Relaxed point defects in Al3SbTe3 (P21)

Each is one defect in a periodic cell, named by the atoms that it adds and removes. Nearby atoms may have rearranged, and its site needn't be the most stable one. Unless it was free, the lattice is the bulk crystal's, which may come from another functional.

One Te vacancy (Al24Sb8Te23, charge +2), relaxed in r2SCAN+rVV10:
55
Lattice="1.6672 7.0049 -11.0369 -1.6672 7.0049 11.0369 11.2802 7.0049 -0.057" pbc="T T T"
Al 12.347 13.82 -9.89
Te 5.35 9.687 -8.702
Sb 2.866 6.107 -7.986
Al 6.848 10.526 -6.724
Te 6.959 13.199 -6.714
Al 2.071 7.017 -5.646
Te 2.144 9.685 -5.569
Al 10.913 10.521 -5.48
Te 10.822 13.191 -5.541
Al 6.035 6.944 -4.429
Te 5.809 9.655 -4.401
Al 5.962 14.053 -4.429
Te 3.654 6.028 -3.779
Te 3.626 13.047 -3.772
Al 7.887 10.693 -3.277
Sb 10.182 9.544 -3.094
Al 10.105 13.984 -3.104
Sb 10.085 16.646 -3.059
Te 7.592 13.143 -2.501
Te 7.573 6.204 -2.432
Te 3.001 9.723 -1.573
Te 2.97 2.721 -1.501
Al 2.869 7.177 -1.406
Al 2.833 14.173 -1.395
Sb 0.426 6.107 -1.159
Al 0.563 3.465 -1.123
Al 0.574 10.395 -1.125
Sb 0.421 13.065 -1.141
Te 6.812 16.443 -0.306
Te 4.528 6.061 0.224
Te 4.497 13.018 0.216
Sb 10.845 9.505 1.102
Al 10.714 13.943 1.104
Sb 10.821 16.605 1.144
Te 8.222 13.228 1.447
Al 8.384 17.68 1.355
Te 8.224 6.229 1.492
Al 8.803 10.872 1.965
Al 3.59 6.998 2.39
Te 3.704 9.683 2.368
Al 3.607 13.997 2.389
Al 1.224 3.433 3.02
Sb 1.168 6.11 3.032
Al 1.229 10.444 3.039
Te 7.578 16.552 3.747
Te 7.585 9.474 3.82
Te 5.345 13.189 4.291
Al 5.18 10.529 4.37
Al 0.385 7.023 5.383
Te 0.479 9.686 5.488
Te 9.142 13.182 5.496
Al 9.25 10.522 5.656
Te 4.231 9.709 6.688
Al 8.39 13.864 7.947
Al 5.983 10.505 8.578

One Te vacancy (Al24Sb8Te23, charge -2), loosely relaxed in r2SCAN+rVV10:
55
Lattice="1.6672 7.0049 -11.0369 -1.6672 7.0049 11.0369 11.2802 7.0049 -0.057" pbc="T T T"
Al 12.385 13.896 -9.942
Te 9.944 13.225 -9.563
Sb 2.857 6.102 -8.01
Te 5.423 9.614 -7.971
Te 9.169 9.538 -7.122
Te 6.952 13.047 -6.668
Al 2.091 7.033 -5.65
Te 2.044 9.713 -5.567
Te 10.862 13.178 -5.551
Al 10.93 10.489 -5.461
Al 6.85 9.81 -5.44
Al 6.246 7.32 -4.677
Al 6.095 14.078 -4.483
Te 3.832 6.225 -3.862
Te 3.701 13.094 -3.788
Sb 10.057 16.663 -3.163
Sb 10.082 9.67 -3.121
Al 10.083 13.988 -3.131
Al 7.553 10.661 -2.989
Te 7.608 6.213 -2.602
Te 7.621 13.301 -2.469
Te 2.941 9.758 -1.555
Al 2.917 7.192 -1.46
Te 2.999 2.747 -1.394
Al 2.847 14.195 -1.422
Al 0.542 3.418 -1.176
Sb 0.477 6.101 -1.228
Al 0.494 10.42 -1.184
Sb 0.424 13.094 -1.192
Te 6.817 9.63 -0.66
Te 6.767 16.583 -0.308
Te 4.508 6.047 0.228
Te 4.483 13.1 0.243
Sb 10.844 9.57 1.097
Al 10.755 13.895 1.064
Sb 10.754 16.581 1.113
Al 8.383 10.654 1.164
Te 8.333 13.2 1.475
Al 8.306 17.666 1.475
Te 3.654 9.606 2.348
Al 3.676 6.913 2.49
Al 3.619 14.019 2.46
Sb 1.204 6.089 3.007
Al 1.202 10.434 2.985
Al 1.231 3.411 3.053
Te 7.601 9.504 3.608
Te 5.381 12.999 4.178
Al 5.209 10.406 4.289
Al 0.427 7.006 5.358
Te 0.512 9.686 5.447
Al 9.147 10.55 5.503
Te 9.167 13.222 5.48
Te 4.253 9.729 6.647
Al 8.403 14.002 7.927
Al 5.988 10.559 8.539

One Te vacancy (Al24Sb8Te23, charge +1, atomic moments summing to 0.3 μB), relaxed in r2SCAN+rVV10:
55
Lattice="1.6672 7.0049 -11.0369 -1.6672 7.0049 11.0369 11.2802 7.0049 -0.057" pbc="T T T"
Al 12.361 13.827 -9.886
Te 9.908 13.236 -9.534
Te 5.397 9.701 -8.617
Sb 2.86 6.109 -7.965
Te 6.94 13.2 -6.724
Al 6.928 10.52 -6.572
Al 2.04 6.998 -5.622
Te 2.127 9.673 -5.56
Te 10.8 13.153 -5.503
Al 10.883 10.47 -5.422
Al 6.009 6.961 -4.417
Al 6.008 14.063 -4.409
Te 5.749 9.604 -4.346
Al 8.021 10.892 -3.872
Te 3.635 6 -3.77
Te 3.652 13.05 -3.769
Sb 10.105 9.542 -3.056
Al 10.048 13.974 -3.077
Sb 10.088 16.636 -3.054
Te 7.566 13.096 -2.485
Te 7.566 6.194 -2.438
Te 3.006 9.711 -1.552
Te 2.953 2.726 -1.529
Al 2.858 7.162 -1.404
Al 2.83 14.182 -1.405
Al 0.54 3.452 -1.154
Sb 0.413 6.101 -1.156
Al 0.581 10.399 -1.132
Sb 0.419 13.069 -1.146
Te 6.812 16.466 -0.302
Te 4.513 6.057 0.238
Te 4.469 13.032 0.24
Sb 10.885 9.511 1.115
Al 10.71 13.937 1.108
Sb 10.827 16.603 1.131
Te 8.214 13.218 1.423
Al 8.393 17.68 1.362
Al 8.828 10.872 1.954
Al 3.572 7 2.404
Te 3.705 9.689 2.362
Al 3.596 14.029 2.416
Al 1.26 3.423 3.043
Sb 1.152 6.101 3.045
Al 1.229 10.443 3.033
Te 7.614 16.525 3.725
Te 7.588 9.482 3.807
Te 5.335 13.185 4.306
Al 5.181 10.532 4.366
Al 0.399 7.029 5.399
Te 0.486 9.684 5.471
Te 9.155 13.177 5.51
Al 9.242 10.517 5.658
Te 4.247 9.717 6.687
Al 8.379 13.888 7.953
Al 5.994 10.51 8.577

One Te vacancy (Al24Sb8Te23, charge -1, atomic moments summing to 0.4 μB), relaxed in r2SCAN+rVV10:
55
Lattice="1.6672 7.0049 -11.0369 -1.6672 7.0049 11.0369 11.2802 7.0049 -0.057" pbc="T T T"
Al 12.377 13.881 -9.935
Te 9.935 13.226 -9.552
Te 5.405 9.611 -8.099
Te 6.939 12.931 -6.589
Al 2.086 7.039 -5.654
Al 6.858 10.021 -5.682
Te 2.067 9.714 -5.564
Te 10.856 13.194 -5.553
Al 10.942 10.509 -5.488
Al 6.2 7.39 -4.63
Al 6.073 14.072 -4.432
Te 3.842 6.26 -3.85
Te 3.687 13.088 -3.768
Sb 10.121 9.652 -3.151
Sb 10.052 16.664 -3.165
Al 10.085 13.987 -3.123
Al 7.613 10.571 -2.927
Te 7.6 6.27 -2.594
Te 7.624 13.227 -2.476
Te 2.952 9.753 -1.559
Te 2.992 2.732 -1.375
Al 2.916 7.193 -1.423
Al 2.842 14.176 -1.395
Al 0.539 3.42 -1.157
Sb 0.479 6.098 -1.218
Al 0.503 10.407 -1.191
Sb 0.42 13.078 -1.182
Te 6.797 9.593 -0.638
Te 6.763 16.584 -0.335
Te 4.502 13.071 0.244
Te 4.519 6.035 0.253
Sb 10.819 9.556 1.095
Al 10.748 13.893 1.068
Sb 10.77 16.575 1.107
Al 8.373 10.666 1.173
Al 8.324 17.668 1.429
Te 8.317 13.213 1.465
Te 3.678 9.578 2.378
Al 3.607 13.999 2.437
Al 3.668 6.868 2.512
Al 1.204 3.411 3.043
Sb 1.191 6.083 3.019
Al 1.214 10.421 2.984
Sb 1.188 13.095 3.032
Te 7.588 9.527 3.613
Te 7.526 16.545 3.871
Te 5.371 13.093 4.219
Al 5.215 10.464 4.312
Al 0.424 7.01 5.369
Te 0.517 9.689 5.449
Al 9.162 10.542 5.504
Te 9.17 13.213 5.475
Te 4.252 9.726 6.648
Al 8.42 13.984 7.921
Al 5.984 10.585 8.525

One Sb vacancy (Al24Sb7Te24, charge +3), relaxed in r2SCAN+rVV10:
55
Lattice="1.6672 7.0049 -11.0369 -1.6672 7.0049 11.0369 11.2802 7.0049 -0.057" pbc="T T T"
Al 12.414 13.859 -9.954
Te 5.377 9.704 -8.677
Sb 2.88 6.193 -7.965
Te 7.015 13.18 -6.705
Al 6.828 10.511 -6.641
Al 2.043 7.078 -5.608
Te 2.126 9.733 -5.555
Te 10.806 13.239 -5.578
Al 10.822 10.596 -5.461
Al 6.034 7.024 -4.405
Al 6.043 14.03 -4.41
Te 5.865 9.684 -4.338
Te 3.654 6.047 -3.788
Te 3.685 13.029 -3.776
Sb 10.036 16.595 -3.216
Sb 10.049 9.629 -3.136
Al 10.035 13.922 -3.128
Al 7.636 10.51 -2.49
Te 7.585 13.193 -2.452
Te 7.579 6.213 -2.426
Al 0.704 10.557 -1.705
Al 2.872 7.103 -1.407
Al 2.922 14.188 -1.412
Sb 0.45 6.026 -1.265
Te 2.993 9.677 -1.279
Al 0.594 3.338 -1.243
Sb 0.455 13.121 -1.211
Te 6.751 9.527 -0.328
Te 7.099 16.353 -0.316
Te 4.522 13.021 0.247
Te 4.531 6.038 0.258
Sb 10.866 9.576 1.08
Al 10.725 13.082 1.088
Al 8.382 10.617 1.33
Al 7.851 17.973 1.429
Te 8.262 6.424 1.477
Te 8.271 13.188 1.521
Al 3.639 6.97 2.441
Te 3.709 9.681 2.418
Al 3.666 14.034 2.408
Al 1.247 3.426 3.032
Sb 1.228 6.116 3.088
Al 1.612 10.666 3.554
Te 7.605 9.514 3.701
Te 7.574 16.587 3.698
Te 5.359 13.212 4.329
Al 5.293 10.546 4.387
Al 0.372 6.961 5.43
Al 9.21 10.55 5.501
Te 9.117 13.217 5.473
Te 0.373 9.641 5.552
Te 4.267 9.703 6.668
Al 8.372 13.972 7.918
Al 6.006 10.573 8.521
Te 1.388 9.73 9.48

One Sb vacancy (Al24Sb7Te24, charge -3), relaxed in r2SCAN+rVV10:
55
Lattice="1.6672 7.0049 -11.0369 -1.6672 7.0049 11.0369 11.2802 7.0049 -0.057" pbc="T T T"
Al 12.375 13.95 -9.924
Te 9.94 13.251 -9.548
Te 5.31 9.688 -8.685
Sb 2.805 6.131 -7.959
Te 6.919 13.146 -6.755
Al 6.817 10.434 -6.675
Al 2.002 7.05 -5.614
Te 2.12 9.721 -5.465
Te 10.787 13.249 -5.514
Al 10.415 10.552 -5.016
Al 5.987 7.067 -4.455
Te 6.085 9.641 -4.355
Al 6.094 14.035 -4.397
Te 3.619 6.057 -3.785
Te 3.656 13.106 -3.812
Al 9.983 13.988 -3.087
Sb 10.064 16.653 -3.117
Al 9.685 9.659 -2.66
Te 7.618 13.052 -2.623
Te 7.518 6.093 -2.539
Te 2.932 2.727 -1.56
Te 2.958 9.747 -1.536
Al 2.767 7.197 -1.417
Al 2.788 14.189 -1.44
Al 0.426 3.331 -1.226
Sb 0.378 6.063 -1.172
Al 0.519 10.446 -1.154
Sb 0.358 13.103 -1.18
Te 7.594 9.605 -0.904
Te 6.803 16.513 -0.29
Te 4.492 6.174 0.226
Te 4.462 13.057 0.209
Al 10.684 13.924 1.088
Sb 10.803 16.604 1.127
Sb 10.958 9.6 1.22
Al 8.566 10.691 1.222
Al 8.377 17.699 1.391
Te 8.287 13.212 1.599
Al 3.546 6.998 2.436
Al 3.551 13.997 2.39
Te 3.539 9.689 2.5
Al 1.234 3.478 3.146
Sb 1.126 6.157 3.074
Al 1.043 10.464 3.166
Te 7.58 9.587 3.631
Te 7.564 16.617 3.75
Al 5.218 10.529 4.342
Te 5.282 13.187 4.275
Al 0.324 7.097 5.424
Te 0.143 9.737 5.573
Al 9.185 10.545 5.56
Te 9.129 13.194 5.586
Te 4.234 9.702 6.634
Al 8.292 14.167 8.002
Al 5.963 10.471 8.535

One Sb vacancy (Al24Sb7Te24, charge +1), loosely relaxed in r2SCAN+rVV10:
55
Lattice="1.6672 7.0049 -11.0369 -1.6672 7.0049 11.0369 11.2802 7.0049 -0.057" pbc="T T T"
Al 12.343 13.904 -9.876
Te 5.297 9.659 -8.674
Sb 2.8 6.122 -7.939
Al 6.868 10.493 -6.771
Te 6.984 13.177 -6.78
Al 2.042 7.068 -5.603
Te 10.779 13.303 -5.509
Te 2.1 9.732 -5.432
Al 10.408 10.634 -5.064
Al 6.086 7.05 -4.464
Al 6.066 13.999 -4.464
Te 6.146 9.724 -4.37
Te 3.708 6.087 -3.803
Te 3.657 13.073 -3.808
Al 8.456 10.577 -3.122
Al 10.035 14.06 -3.102
Sb 10.097 16.783 -3.094
Te 7.637 13.131 -2.531
Te 7.534 6.117 -2.445
Te 3.085 9.742 -1.527
Al 2.886 7.2 -1.428
Al 2.896 14.165 -1.44
Sb 0.408 6.173 -1.171
Al 0.677 10.437 -1.07
Sb 0.482 13.113 -1.082
Te 7.77 9.421 -0.882
Al 0.777 3.587 -0.745
Te 6.706 16.511 -0.255
Te 4.503 13.068 0.241
Te 4.441 6.04 0.265
Al 10.694 13.935 1.143
Sb 10.797 16.597 1.115
Al 8.55 10.75 1.224
Sb 10.928 9.571 1.321
Al 8.374 17.684 1.367
Te 8.237 6.231 1.459
Te 8.259 13.258 1.508
Al 3.546 7.032 2.436
Al 3.552 13.976 2.426
Te 3.491 9.709 2.5
Sb 1.137 6.17 3.113
Al 1.27 3.501 3.211
Al 0.999 10.463 3.175
Te 7.536 9.547 3.54
Te 7.604 16.608 3.774
Al 5.2 10.53 4.312
Te 5.34 13.191 4.267
Al 0.316 7.111 5.449
Al 9.152 10.482 5.443
Te 9.073 13.17 5.459
Te 0.082 9.754 5.594
Te 4.276 9.66 6.628
Al 8.396 12.782 7.961
Al 5.897 10.444 8.592
Te 1.184 9.715 9.243

One Sb vacancy (Al24Sb7Te24, charge -1), loosely relaxed in r2SCAN+rVV10:
55
Lattice="1.6672 7.0049 -11.0369 -1.6672 7.0049 11.0369 11.2802 7.0049 -0.057" pbc="T T T"
Al 12.396 13.855 -9.822
Te 9.946 13.183 -9.517
Te 5.348 9.639 -8.71
Sb 2.862 6.084 -7.915
Al 6.853 10.495 -6.757
Te 6.971 13.188 -6.766
Al 2.073 7.06 -5.601
Te 2.119 9.742 -5.586
Te 10.824 13.281 -5.546
Al 10.399 10.64 -5.045
Al 6.122 7.074 -4.382
Te 6.132 9.744 -4.355
Al 6.057 14.053 -4.443
Te 3.731 6.05 -3.802
Te 3.678 13.075 -3.835
Al 8.449 10.638 -3.119
Al 10.078 14.044 -3.118
Sb 10.1 16.691 -3.103
Te 7.736 6.277 -2.485
Te 7.637 13.186 -2.547
Te 2.785 2.633 -1.568
Te 2.93 9.537 -1.568
Al 11.469 9.801 -1.52
Al 2.715 6.974 -1.428
Al 2.879 14.088 -1.388
Sb 0.288 5.728 -1.305
Al 0.55 10.359 -1.121
Sb 0.483 13.001 -1.024
Te 7.567 9.566 -0.854
Te 6.748 16.586 -0.343
Te 4.585 13.021 0.235
Te 4.456 6.042 0.25
Al 10.712 13.792 0.997
Sb 10.906 9.513 1.125
Sb 10.802 16.49 1.122
Al 8.56 10.717 1.292
Al 8.396 17.632 1.373
Te 8.3 13.231 1.617
Al 3.541 6.992 2.421
Al 3.607 13.944 2.407
Te 3.526 9.681 2.528
Al 1.252 3.463 3.009
Sb 1.121 6.139 3.053
Al 1.011 10.422 3.173
Te 7.611 9.632 3.69
Te 7.581 16.582 3.792
Te 5.343 13.206 4.314
Al 5.216 10.544 4.361
Al 0.325 7.108 5.418
Te 0.119 9.761 5.624
Al 9.204 10.67 5.607
Te 9.14 13.347 5.777
Te 4.285 9.729 6.686
Al 8.62 14.497 8.329
Al 6.037 10.597 8.554

One Sb vacancy (Al24Sb7Te24, charge +2, atomic moments summing to 0.3 μB), loosely relaxed in r2SCAN+rVV10:
55
Lattice="1.6672 7.0049 -11.0369 -1.6672 7.0049 11.0369 11.2802 7.0049 -0.057" pbc="T T T"
Al 12.445 13.943 -9.9
Te 5.365 9.665 -8.647
Al 6.86 10.516 -6.656
Te 7.016 13.185 -6.72
Al 2.052 7.022 -5.656
Te 10.805 13.219 -5.555
Te 2.12 9.685 -5.535
Al 10.899 10.565 -5.423
Al 6.041 7.019 -4.421
Al 6.04 14.024 -4.419
Te 5.909 9.687 -4.34
Te 3.665 6.047 -3.799
Te 3.669 13.036 -3.795
Sb 10.077 9.627 -3.103
Al 10.042 13.928 -3.112
Sb 10.058 16.602 -3.137
Al 7.663 10.502 -2.466
Te 7.586 13.188 -2.458
Te 7.586 6.214 -2.437
Al 0.697 10.559 -1.565
Al 2.894 7.131 -1.425
Al 2.919 14.184 -1.424
Te 3.025 9.708 -1.302
Al 0.601 3.375 -1.214
Sb 0.468 6.06 -1.249
Sb 0.452 13.141 -1.168
Te 6.782 9.535 -0.288
Te 7.04 16.414 -0.265
Te 4.497 5.998 0.241
Te 4.539 13.058 0.239
Sb 10.873 9.647 1.115
Al 10.755 13.092 1.115
Al 8.383 10.661 1.385
Te 8.288 6.407 1.452
Te 8.29 13.236 1.515
Al 8.025 17.932 1.471
Al 3.653 7.025 2.408
Te 3.666 9.695 2.438
Al 3.605 13.982 2.416
Al 1.113 10.384 2.919
Sb 1.188 13.082 3.044
Al 1.259 3.447 3.079
Sb 1.255 6.132 3.114
Te 7.587 9.544 3.749
Te 7.619 16.581 3.738
Te 5.34 13.194 4.314
Al 5.217 10.529 4.392
Al 0.368 7.055 5.428
Te 0.453 9.715 5.426
Te 9.135 13.21 5.497
Al 9.217 10.543 5.561
Te 4.269 9.693 6.706
Al 8.39 13.968 7.937
Al 6.007 10.563 8.553
Te 1.365 9.724 9.418

One Sb vacancy (Al24Sb7Te24, charge -2, atomic moments summing to 0.4 μB), relaxed in r2SCAN+rVV10:
55
Lattice="1.6672 7.0049 -11.0369 -1.6672 7.0049 11.0369 11.2802 7.0049 -0.057" pbc="T T T"
Al 12.355 13.919 -9.917
Te 9.918 13.238 -9.539
Te 5.339 9.667 -8.608
Sb 2.813 6.125 -7.977
Te 6.927 13.154 -6.757
Al 6.912 10.457 -6.655
Al 2.026 7.068 -5.641
Te 2.11 9.741 -5.539
Te 10.813 13.252 -5.531
Al 10.545 10.591 -5.019
Al 6.077 7.047 -4.433
Al 6.094 14.007 -4.39
Te 6.5 9.625 -4.225
Te 3.665 6.117 -3.813
Te 3.654 13.083 -3.807
Al 9.976 14.02 -3.121
Sb 10.064 16.668 -3.112
Al 9.307 9.652 -2.823
Te 7.64 13.048 -2.603
Te 7.514 6.059 -2.479
Te 2.735 2.737 -1.648
Te 2.964 9.738 -1.572
Al 2.781 7.185 -1.431
Al 2.763 14.182 -1.449
Al 0.259 3.384 -1.267
Sb 0.351 6.083 -1.209
Al 0.531 10.443 -1.173
Sb 0.351 13.101 -1.169
Te 7.48 9.604 -0.769
Te 6.768 16.5 -0.264
Te 4.466 6.12 0.219
Te 4.473 13.113 0.184
Al 10.671 13.924 1.078
Sb 10.813 16.601 1.096
Sb 10.915 9.578 1.167
Al 8.53 10.7 1.31
Al 8.39 17.689 1.386
Te 8.282 13.225 1.629
Al 3.544 6.99 2.422
Al 3.564 13.978 2.397
Te 3.563 9.684 2.474
Al 1.232 3.495 3.073
Sb 1.117 6.166 3.061
Al 1.062 10.458 3.126
Te 7.588 9.578 3.681
Te 7.644 16.624 3.778
Te 5.301 13.158 4.276
Al 5.204 10.502 4.363
Al 0.331 7.088 5.428
Te 0.221 9.74 5.556
Al 9.177 10.593 5.584
Te 9.119 13.241 5.611
Te 4.237 9.672 6.666
Al 8.26 14.168 8.052
Al 5.961 10.439 8.568

One Al vacancy (Al23Sb8Te24, charge -3), relaxed in r2SCAN+rVV10:
55
Lattice="1.6672 7.0049 -11.0369 -1.6672 7.0049 11.0369 11.2802 7.0049 -0.057" pbc="T T T"
Al 12.41 13.895 -9.919
Te 9.983 13.223 -9.481
Te 5.366 9.644 -8.59
Sb 2.865 6.142 -7.981
Te 6.986 13.193 -6.764
Al 6.855 10.511 -6.566
Al 2.099 6.957 -5.556
Te 2.098 9.672 -5.585
Te 10.8 13.187 -5.525
Al 10.868 10.517 -5.43
Te 5.971 9.623 -4.363
Al 6.071 14.034 -4.435
Te 3.695 6.098 -3.79
Te 3.685 13.052 -3.796
Sb 10.063 9.586 -3.1
Al 10.088 13.951 -3.081
Sb 10.105 16.618 -3.115
Al 7.612 10.501 -2.575
Te 7.617 13.199 -2.472
Te 2.964 2.712 -1.61
Te 2.967 9.696 -1.557
Al 2.839 7.116 -1.545
Al 2.848 14.175 -1.418
Al 0.533 3.391 -1.193
Al 0.558 10.397 -1.168
Sb 0.439 13.07 -1.162
Sb 0.414 6.062 -1.137
Te 6.833 9.544 -0.32
Te 6.822 16.557 -0.309
Te 4.477 6.057 0.202
Te 4.506 13.068 0.204
Sb 10.86 9.572 1.104
Al 10.703 13.899 1.123
Sb 10.833 16.577 1.115
Al 8.432 10.67 1.357
Al 8.413 17.679 1.383
Te 8.292 13.216 1.597
Al 3.595 6.997 2.38
Te 3.661 9.674 2.417
Al 3.697 13.912 2.48
Al 1.233 3.42 3.033
Sb 1.192 6.105 3.044
Al 1.2 10.484 3.02
Te 7.598 9.562 3.723
Te 7.586 16.565 3.744
Al 5.225 10.64 4.33
Te 5.185 13.187 4.453
Al 0.411 7.033 5.392
Te 0.459 9.707 5.464
Te 9.188 13.212 5.539
Al 9.217 10.543 5.573
Te 4.34 9.67 6.658
Al 8.325 13.892 7.999
Te 5.906 13.155 8.319
Al 6.062 10.612 8.574

One interstitial Te atom (Al24Sb8Te25, charge -2), loosely relaxed in r2SCAN+rVV10:
57
Lattice="1.6672 7.0049 -11.0369 -1.6672 7.0049 11.0369 11.2802 7.0049 -0.057" pbc="T T T"
Al 12.501 13.881 -9.973
Te 10.092 13.233 -9.421
Te 5.327 9.439 -8.583
Te 6.962 13.047 -6.811
Al 6.807 10.412 -6.69
Al 2.139 6.971 -5.72
Te 10.826 13.315 -5.587
Te 2.259 9.62 -5.536
Al 10.648 10.669 -5.447
Al 6.103 14.129 -4.527
Al 6.079 7.143 -4.277
Te 5.91 9.797 -4.276
Te 3.712 13.202 -3.929
Te 3.711 6.077 -3.777
Sb 10.034 9.685 -3.116
Al 10.148 14.058 -3.147
Sb 10.214 16.721 -3.08
Te 7.682 13.283 -2.568
Te 7.705 6.253 -2.393
Al 7.684 10.598 -2.446
Te 2.94 2.903 -1.649
Al 2.819 14.372 -1.628
Te 3.058 9.799 -1.507
Al 2.86 7.246 -1.435
Al 0.511 3.472 -1.212
Sb 0.44 6.136 -1.205
Sb 0.492 13.127 -1.231
Al 0.632 10.457 -1.131
Te 6.96 9.397 -0.355
Te 6.761 16.692 -0.304
Te 4.665 13.462 -0.162
Te 4.589 6.221 0.188
Sb 10.817 9.523 1.025
Al 10.626 13.864 1.044
Sb 10.806 16.543 1.073
Al 8.402 10.641 1.415
Te 8.189 13.197 1.418
Al 8.426 17.701 1.361
Te 4.701 10.856 2.013
Al 3.937 13.367 2.339
Al 3.395 6.617 2.362
Sb 0.968 5.778 2.914
Al 1.196 3.175 2.988
Sb 1.349 13.071 2.971
Al 0.962 10.454 3.117
Te 7.563 16.562 3.702
Te 2.827 8.757 3.766
Te 7.856 9.6 3.868
Al 5.557 10.795 4.392
Te 5.556 13.45 4.554
Al 0.832 7.339 5.061
Te 9.428 13.289 5.528
Te 0.145 9.907 5.561
Al 9.43 10.671 5.657
Te 4.507 9.81 6.664
Al 8.467 14.012 7.87
Al 6.134 10.586 8.598

One interstitial Te atom (Al24Sb8Te25, charge -1, atomic moments summing to 0.6 μB), relaxed in r2SCAN+rVV10:
57
Lattice="1.6672 7.0049 -11.0369 -1.6672 7.0049 11.0369 11.2802 7.0049 -0.057" pbc="T T T"
Al 12.477 13.899 -9.929
Te 10.068 13.213 -9.481
Te 5.295 9.564 -8.54
Sb 2.88 6.158 -7.937
Te 7.151 12.943 -6.771
Al 6.936 10.341 -6.658
Al 2.065 7.07 -5.617
Te 2.049 9.722 -5.539
Te 10.825 13.257 -5.526
Al 10.826 10.583 -5.423
Al 5.999 14.25 -4.702
Al 6.095 7.055 -4.321
Te 5.954 9.703 -4.316
Te 3.708 13.162 -3.895
Te 3.701 6.043 -3.805
Sb 10.087 9.683 -3.078
Al 10.063 14.012 -3.098
Sb 10.137 16.68 -3.068
Te 7.567 13.282 -2.657
Al 7.691 10.614 -2.475
Te 7.707 6.278 -2.373
Te 3.036 9.741 -1.763
Te 3.001 2.835 -1.65
Al 2.89 14.303 -1.57
Al 2.865 7.207 -1.474
Al 0.579 3.456 -1.185
Sb 0.447 6.116 -1.199
Al 0.649 10.416 -1.199
Sb 0.55 13.092 -1.16
Te 6.827 9.612 -0.319
Te 6.85 16.674 -0.161
Te 4.842 13.635 0.031
Te 4.626 6.196 0.12
Sb 10.856 9.547 1.048
Al 10.789 13.922 1.082
Sb 11.021 16.585 1.106
Al 8.465 10.676 1.365
Te 8.368 13.233 1.526
Al 8.591 17.672 1.452
Te 3.975 11.039 1.639
Al 3.65 6.515 2.4
Al 3.703 13.761 2.422
Al 1.495 10.503 2.922
Sb 1.142 5.929 3.001
Al 1.146 3.299 3.051
Te 7.565 9.58 3.696
Te 7.679 16.48 3.748
Te 3.297 8.677 3.852
Al 5.15 10.642 4.103
Te 5.426 13.301 4.43
Al 0.436 7.123 5.282
Te 0.324 9.776 5.367
Te 9.191 13.24 5.525
Al 9.139 10.575 5.58
Te 4.55 9.884 6.753
Al 8.496 14.017 7.97
Al 6.119 10.6 8.706

One interstitial Sb atom (Al24Sb9Te24, charge +1), loosely relaxed in r2SCAN+rVV10:
57
Lattice="1.6672 7.0049 -11.0369 -1.6672 7.0049 11.0369 11.2802 7.0049 -0.057" pbc="T T T"
Al 12.414 13.921 -9.893
Te 10.05 13.172 -9.299
Te 5.393 9.688 -8.655
Al 6.944 10.487 -6.69
Te 6.998 13.164 -6.717
Al 2.058 7.026 -5.659
Te 2.102 9.69 -5.634
Te 10.834 13.197 -5.507
Al 10.847 10.518 -5.401
Al 6.032 6.99 -4.433
Te 5.879 9.636 -4.439
Al 6.059 14 -4.403
Te 3.662 5.997 -3.817
Te 3.667 13.027 -3.791
Sb 9.843 9.704 -3.113
Al 10.122 13.958 -3.081
Sb 10.095 16.623 -3.068
Te 7.607 6.128 -2.522
Te 7.639 13.236 -2.459
Al 7.318 10.577 -2.34
Te 2.724 9.591 -1.999
Te 2.862 2.77 -1.619
Al 2.751 14.244 -1.54
Al 2.843 7.03 -1.421
Al 0.4 3.376 -1.231
Sb 0.382 13.111 -1.159
Sb 0.407 6.039 -1.127
Al 0.441 10.458 -1.081
Sb 5.036 10.727 -0.622
Te 6.763 16.668 -0.263
Te 7.408 9.026 -0.177
Te 4.598 6.191 0.242
Te 4.622 13.533 0.164
Sb 10.938 9.566 1.135
Al 10.688 13.869 1.125
Sb 10.851 16.535 1.173
Al 8.45 17.656 1.402
Al 8.559 10.635 1.55
Te 8.244 13.16 1.498
Al 3.591 6.98 2.443
Te 3.588 9.663 2.537
Al 3.6 14.009 2.51
Al 1.278 3.46 3.02
Sb 1.174 6.118 3.042
Sb 1.205 13.087 3.048
Al 1.136 10.428 3.143
Te 7.636 16.509 3.735
Te 7.6 9.524 3.829
Te 5.38 13.168 4.313
Al 5.223 10.509 4.412
Al 0.401 7.034 5.391
Te 9.168 13.222 5.526
Te 0.426 9.69 5.56
Al 9.222 10.564 5.642
Te 4.24 9.662 6.697
Al 8.371 14.048 7.938
Al 6.003 10.46 8.55

One interstitial Sb atom (Al24Sb9Te24, charge +3), relaxed in r2SCAN+rVV10:
57
Lattice="1.6672 7.0049 -11.0369 -1.6672 7.0049 11.0369 11.2802 7.0049 -0.057" pbc="T T T"
Al 12.358 13.888 -9.939
Te 9.973 13.167 -9.444
Te 5.369 9.597 -8.655
Sb 2.83 6.108 -8.015
Al 6.933 10.43 -6.707
Te 7.045 13.106 -6.742
Al 2.034 6.982 -5.663
Te 2.09 9.64 -5.606
Al 10.855 10.514 -5.461
Te 10.796 13.184 -5.549
Al 6.063 6.979 -4.389
Te 5.927 9.657 -4.39
Al 6.075 14.006 -4.449
Te 3.675 5.949 -3.84
Te 3.691 13.027 -3.85
Sb 10.124 9.575 -3.136
Al 10.098 13.911 -3.099
Sb 10.089 16.578 -3.1
Al 7.759 10.589 -2.695
Te 7.613 6.129 -2.452
Te 7.599 13.207 -2.455
Te 2.787 9.693 -2.071
Al 2.753 7.082 -1.589
Al 2.835 14.141 -1.519
Al 0.571 3.323 -1.186
Sb 0.41 5.989 -1.158
Sb 0.417 13.107 -1.18
Al 0.436 10.473 -1.142
Te 7.321 9.378 -0.443
Te 6.703 16.577 -0.229
Te 4.608 6.704 0.217
Sb 4.523 9.89 0.23
Te 4.548 13.029 0.188
Sb 10.857 9.54 1.095
Al 10.711 13.859 1.095
Sb 10.84 16.519 1.096
Al 8.406 17.625 1.383
Al 8.543 10.764 1.484
Te 8.25 13.273 1.465
Al 3.609 13.908 2.465
Al 3.523 6.872 2.569
Al 1.231 3.346 3.014
Sb 1.115 6.005 3.041
Te 3.43 9.502 3.085
Al 0.973 10.487 3.122
Te 7.61 9.491 3.712
Te 7.634 16.463 3.736
Te 5.397 13.211 4.33
Al 5.366 10.579 4.531
Al 0.376 7.01 5.374
Te 0.408 9.676 5.545
Te 9.147 13.162 5.47
Al 9.203 10.509 5.592
Te 4.326 9.668 6.74
Al 8.388 13.918 7.9
Al 6.018 10.445 8.646
Te 1.348 9.683 9.465
